Relaxed structures: P4/mmm SrNb4O6(001) on P21/c MoO2(010)

5 cells of SrNb4O6(001) on 3 of MoO2(010), with [110] along [001]; the film is strained by −2.4% and −4.3% in the plane and +1.9% along its normal. The learned potential PET-MAD placed the film on the substrate, for up to three pairs of terminations. DFT then relaxed up to 6 Å on each side of the interface, with the rest of the substrate held and the rest of the film rigid, and the same atoms of each slab alone.

The interface (30 Mo, 40 Nb, 120 O and 10 Sr atoms), relaxed in r2SCAN+rVV10:
200
Lattice="2.8352 4.8711 0 -13.7662 4.8711 0 0 0 43.2" pbc="T T F"
O -13.605 4.881 7.077
O -8.071 4.881 7.077
O -2.537 4.881 7.077
O -6.389 2.703 7.37
O -0.855 2.703 7.37
O -9.087 7.574 7.37
Mo -0.628 1.095 8.423
Mo -8.861 5.966 8.423
Mo -3.327 5.966 8.423
Mo -7.501 3.765 8.52
Mo -1.967 3.765 8.52
Mo -10.199 8.637 8.52
O -2.299 1.939 9.289
O -10.531 6.81 9.289
O -4.997 6.81 9.289
O -9.241 4.236 9.354
O -3.707 4.236 9.354
O 1.826 4.236 9.354
O -5.081 1.832 9.746
O 0.453 1.832 9.746
O -7.78 6.703 9.746
O -11.867 4.432 9.817
O -6.333 4.432 9.817
O -0.8 4.432 9.817
Mo -3.473 1.383 10.839
Mo -11.706 6.254 10.839
Mo -6.172 6.254 10.839
Mo -4.78 3.479 10.9
Mo 0.754 3.479 10.9
Mo -7.478 8.35 10.9
O -10.13 5.311 11.78
O -4.597 5.311 11.78
O 0.937 5.311 11.78
O -3.148 3.035 11.893
O -11.38 7.906 11.893
O -5.846 7.906 11.893
O -12.81 5.456 12.2
O -7.276 5.456 12.2
O -1.742 5.456 12.2
O -6.026 2.874 12.287
O -0.492 2.874 12.287
O -8.725 7.745 12.287
Mo -0.669 1.039 13.241
Mo -8.901 5.91 13.241
Mo -3.368 5.91 13.241
Mo -7.563 3.832 13.317
Mo -2.03 3.832 13.317
Mo -10.262 8.703 13.317
O -2.23 1.98 14.251
O -9.198 4.279 14.345
O -3.67 4.277 14.328
O 1.863 4.269 14.33
O -10.454 6.852 14.256
O -4.916 6.86 14.257
O -5.097 1.815 14.667
O 0.435 1.815 14.685
O -7.798 6.702 14.659
O -11.88 4.424 14.796
O -6.337 4.426 14.777
O -0.812 4.405 14.804
Mo -3.467 1.375 15.658
Mo -4.741 3.482 15.69
Mo 0.815 3.478 15.719
Mo -11.691 6.254 15.689
Mo -6.17 6.268 15.66
Mo -7.453 8.356 15.724
O 0.95 5.335 16.729
O -4.603 5.354 16.743
O -3.115 3.019 16.768
O -10.139 5.327 16.782
O -11.335 7.894 16.811
O -5.842 7.894 16.823
O -7.246 5.509 17.221
O -5.869 2.956 17.256
O -0.308 2.959 17.347
O -12.755 5.514 17.311
O -1.681 5.512 17.303
O -8.61 7.779 17.268
Mo -0.755 1.178 18.044
Mo -3.426 6.048 18.015
Mo -7.509 3.724 18.091
Mo -2.019 3.665 18.088
Mo -8.95 6.022 18.069
Mo -10.239 8.595 18.17
O -1.827 2.151 19.417
O -2.902 4.787 19.438
O -4.213 7.192 19.422
O -8.119 4.956 19.548
O -9.804 7.141 19.521
O 0.009 0.177 19.58
Sr -11.929 6.282 21.027
Sr 1.011 5.263 21.318
Sr -8.328 6.929 21.492
Sr -7.144 3.289 21.569
O -4.878 2.077 21.713
O -0.237 2.911 21.688
Sr -3.37 4.202 21.65
O -9.966 4.892 21.717
O -5.628 5.421 21.707
O -10.836 8.35 21.812
O -2.65 2.167 23.34
O -6.264 7.62 23.41
O -0.152 0.83 23.55
Nb -4.652 1.779 23.548
Nb -0.701 2.78 23.507
O -1.436 4.682 23.531
O -7.716 5.19 23.497
Nb -9.69 4.683 23.578
Nb -5.724 5.681 23.578
O -3.8 6.241 23.728
Nb -10.678 8.581 23.66
O -8.73 8.944 23.771
O -5.112 3.763 23.857
O -10.204 6.614 23.885
O 1.14 3.367 23.983
O -0.927 2.723 25.546
O -4.533 1.739 25.564
Sr -7.159 3.266 25.65
Sr -3.204 4.196 25.65
O -9.533 4.579 25.579
O -5.864 5.778 25.574
Sr -12.131 6.17 25.642
Sr 0.645 5.234 25.668
Sr -8.213 7.133 25.667
O -10.639 8.71 25.655
O -0.263 0.814 27.55
O -5.203 3.737 27.55
O -1.315 4.711 27.55
O -10.142 6.659 27.55
O -6.255 7.634 27.55
O -2.736 2.278 27.55
O 1.152 3.252 27.55
O -11.562 4.226 27.55
O -7.675 5.201 27.55
O -3.788 6.175 27.55
Nb -4.678 1.788 27.709
Nb -0.791 2.762 27.709
Nb -9.618 4.711 27.709
Nb -5.73 5.685 27.709
Nb -10.67 8.607 27.709
Nb -0.265 0.811 29.706
Nb -2.735 2.277 29.705
Nb 1.153 3.251 29.705
Nb -5.204 3.734 29.706
Nb -11.561 4.225 29.705
Nb -1.317 4.708 29.706
Nb -7.674 5.199 29.705
Nb -3.787 6.174 29.705
Nb -10.144 6.657 29.706
Nb -6.256 7.631 29.706
O -7.149 3.251 29.795
O -3.262 4.225 29.795
O 0.625 5.199 29.795
O -12.089 6.173 29.795
O -8.201 7.147 29.795
O -0.266 0.815 31.867
Nb -4.679 1.788 31.868
O -2.734 2.275 31.866
Nb -0.791 2.763 31.868
O 1.153 3.25 31.866
O -5.205 3.738 31.867
O -11.561 4.224 31.866
Nb -9.618 4.711 31.868
O -1.318 4.712 31.867
O -7.673 5.198 31.866
Nb -5.731 5.685 31.868
O -3.786 6.172 31.866
O -10.145 6.66 31.867
O -6.257 7.635 31.867
Nb -10.67 8.608 31.868
O -7.147 3.249 33.871
O -3.26 4.223 33.871
O 0.627 5.197 33.871
O -12.087 6.172 33.871
O -8.199 7.146 33.871
Nb -0.262 0.806 34.099
Nb -2.735 2.275 34.094
Nb 1.152 3.249 34.094
Nb -5.201 3.728 34.099
Nb -11.562 4.223 34.094
Nb -1.314 4.702 34.099
Nb -7.674 5.197 34.094
Nb -3.787 6.172 34.094
Nb -10.14 6.651 34.099
Nb -6.253 7.625 34.099
Nb -4.677 1.793 36.043
Nb -0.79 2.767 36.043
Nb -9.616 4.716 36.043
Nb -5.729 5.69 36.043
Nb -10.668 8.613 36.043
O -0.266 0.816 36.17
O -2.735 2.276 36.169
O 1.152 3.251 36.169
O -5.206 3.739 36.17
O -11.562 4.225 36.169
O -1.319 4.713 36.17
O -7.675 5.199 36.169
O -3.787 6.173 36.169
O -10.145 6.662 36.17
O -6.258 7.636 36.17

The strained slab of P4/mmm SrNb4O6(001) alone (40 Nb, 60 O and 10 Sr atoms), relaxed in r2SCAN+rVV10:
110
Lattice="2.8352 4.8711 0 -13.7662 4.8711 0 0 0 28" pbc="T T F"
O -5.912 5.918 6.745
O -10.418 8.592 6.746
O -1.129 2.816 6.758
O -9.757 4.573 6.803
O -1.727 6.471 6.763
Sr -7.367 3.234 6.949
Sr -3.232 4.181 6.929
Sr 0.483 5.267 6.922
Sr -12.055 6.005 6.939
Sr -8.236 7.167 6.954
O 1.103 3.185 8.461
O -5.314 3.707 8.507
O -0.37 0.784 8.602
O -3.838 6.11 8.62
Nb -4.742 1.78 8.708
Nb -0.842 2.747 8.696
O -7.746 5.183 8.694
Nb -5.796 5.655 8.683
O -10.197 6.634 8.707
Nb -10.742 8.581 8.676
O -2.816 2.33 8.849
Nb -9.682 4.69 8.781
O -1.304 4.712 8.832
O -11.627 4.225 8.876
O -6.305 7.621 8.856
O -4.835 1.835 10.679
O -0.735 2.699 10.669
O -9.637 4.746 10.727
O -5.752 5.586 10.662
O -10.843 8.588 10.656
Sr -7.211 3.225 10.89
Sr -3.32 4.212 10.869
Sr 0.57 5.184 10.87
Sr -12.155 6.151 10.888
Sr -8.262 7.127 10.865
O -0.325 0.796 12.67
O -2.797 2.26 12.671
O 1.09 3.234 12.671
O -5.264 3.718 12.67
O -11.624 4.208 12.671
O -1.377 4.693 12.67
O -7.737 5.182 12.671
O -3.849 6.157 12.671
O -10.204 6.641 12.67
O -6.316 7.615 12.67
Nb -4.74 1.77 12.829
Nb -0.853 2.744 12.829
Nb -9.679 4.692 12.829
Nb -5.792 5.667 12.829
Nb -10.731 8.589 12.829
Nb -0.326 0.793 14.826
Nb -2.796 2.259 14.826
Nb 1.091 3.233 14.826
Nb -5.266 3.716 14.826
Nb -11.623 4.207 14.826
Nb -1.378 4.69 14.826
Nb -7.736 5.181 14.826
Nb -3.848 6.155 14.826
Nb -10.205 6.638 14.826
Nb -6.318 7.613 14.826
O -7.211 3.232 14.915
O -3.323 4.207 14.915
O 0.564 5.181 14.915
O -12.15 6.155 14.915
O -8.263 7.129 14.915
O -0.327 0.797 16.988
Nb -4.74 1.77 16.988
O -2.796 2.257 16.987
Nb -0.853 2.744 16.988
O 1.092 3.231 16.987
O -5.267 3.719 16.988
O -11.622 4.205 16.987
Nb -9.68 4.693 16.988
O -1.379 4.694 16.988
O -7.735 5.18 16.987
Nb -5.792 5.667 16.988
O -3.848 6.154 16.987
O -10.206 6.642 16.988
O -6.319 7.616 16.988
Nb -10.732 8.59 16.988
O -7.209 3.231 18.991
O -3.321 4.205 18.991
O 0.566 5.179 18.991
O -12.148 6.153 18.991
O -8.261 7.128 18.991
Nb -0.323 0.787 19.219
Nb -2.797 2.256 19.214
Nb 1.091 3.231 19.214
Nb -5.263 3.71 19.219
Nb -11.623 4.205 19.214
Nb -1.375 4.684 19.219
Nb -7.736 5.179 19.214
Nb -3.849 6.153 19.214
Nb -10.202 6.633 19.219
Nb -6.315 7.607 19.219
Nb -4.739 1.775 21.163
Nb -0.851 2.749 21.163
Nb -9.678 4.697 21.163
Nb -5.791 5.672 21.163
Nb -10.73 8.594 21.163
O -0.328 0.798 21.29
O -2.797 2.258 21.289
O 1.091 3.232 21.289
O -5.268 3.721 21.29
O -11.623 4.206 21.289
O -1.38 4.695 21.29
O -7.736 5.181 21.289
O -3.849 6.155 21.289
O -10.207 6.643 21.29
O -6.32 7.617 21.29

The strained slab of P4/mmm SrNb4O6(001) alone (40 Nb, 60 O and 10 Sr atoms), relaxed in r2SCAN+rVV10:
110
Lattice="2.8352 4.8711 0 -13.7662 4.8711 0 0 0 28" pbc="T T F"
O -3.547 1.453 6.754
O 0.339 2.427 6.755
O -6.017 2.916 6.755
Nb -4.073 3.402 6.845
O -2.13 3.889 6.755
O -8.487 4.376 6.754
Nb -0.186 4.376 6.845
O 1.757 4.865 6.755
Nb -12.9 5.35 6.845
O -4.599 5.351 6.755
O -10.957 5.838 6.755
Nb -9.013 6.324 6.845
O -7.069 6.812 6.755
Nb -5.125 7.299 6.845
O -9.539 8.273 6.754
Nb -3.548 1.455 8.816
Nb 0.34 2.429 8.816
Nb -6.017 2.914 8.831
Nb -2.13 3.889 8.831
Nb -8.487 4.377 8.816
Nb 1.758 4.863 8.831
Nb -4.6 5.352 8.816
Nb -10.956 5.837 8.831
Nb -7.069 6.811 8.831
Nb -9.539 8.275 8.816
O -1.604 1.94 9.03
O -10.43 3.889 9.031
O -6.543 4.863 9.03
O -2.656 5.837 9.031
O -11.482 7.786 9.03
O -3.548 1.453 11.026
O 0.34 2.428 11.026
O -6.017 2.915 11.026
Nb -4.073 3.402 11.04
O -2.13 3.89 11.026
O -8.487 4.376 11.026
Nb -0.186 4.376 11.039
O 1.758 4.864 11.026
Nb -12.9 5.35 11.039
O -4.599 5.35 11.026
O -10.956 5.838 11.026
Nb -9.012 6.324 11.04
O -7.069 6.813 11.026
Nb -5.125 7.299 11.038
O -9.539 8.273 11.026
O -1.604 1.943 13.085
O -10.431 3.891 13.085
O -6.544 4.865 13.085
O -2.656 5.84 13.085
O -11.483 7.788 13.085
Nb -3.546 1.452 13.174
Nb 0.341 2.426 13.174
Nb -6.017 2.917 13.175
Nb -2.13 3.892 13.175
Nb -8.486 4.374 13.174
Nb 1.757 4.866 13.175
Nb -4.598 5.349 13.174
Nb -10.957 5.84 13.175
Nb -7.069 6.814 13.175
Nb -9.538 8.271 13.174
Nb -4.073 3.403 15.172
Nb -0.186 4.377 15.172
Nb -12.9 5.351 15.172
Nb -9.013 6.326 15.172
Nb -5.125 7.3 15.172
O -3.55 1.454 15.33
O 0.338 2.428 15.33
O -6.017 2.918 15.329
O -2.129 3.892 15.329
O -8.489 4.376 15.33
O 1.758 4.866 15.329
O -4.602 5.351 15.33
O -10.956 5.84 15.329
O -7.069 6.815 15.329
O -9.541 8.273 15.33
Sr -1.6 1.943 17.126
Sr -10.427 3.892 17.126
Sr -6.539 4.866 17.126
Sr -2.652 5.84 17.126
Sr -11.479 7.789 17.126
O -4.08 3.399 17.321
O -0.193 4.374 17.321
O -12.907 5.348 17.321
O -9.019 6.322 17.321
O -5.132 7.296 17.321
O -3.548 1.457 19.306
O 0.339 2.431 19.306
O -6.019 2.921 19.307
Nb -4.072 3.407 19.294
O -2.131 3.896 19.307
O -8.488 4.379 19.306
Nb -0.185 4.381 19.294
O 1.756 4.87 19.307
Nb -12.899 5.355 19.294
O -4.6 5.354 19.306
O -10.958 5.844 19.307
Nb -9.012 6.329 19.294
O -7.071 6.818 19.307
Nb -5.125 7.304 19.294
O -9.54 8.276 19.306
Sr -1.596 1.954 21.036
Sr -10.423 3.902 21.036
Sr -6.536 4.877 21.036
Sr -2.649 5.851 21.036
Sr -11.475 7.799 21.036
O -4.084 3.387 21.288
O -0.196 4.362 21.288
O -12.91 5.336 21.288
O -9.023 6.31 21.288
O -5.136 7.284 21.288
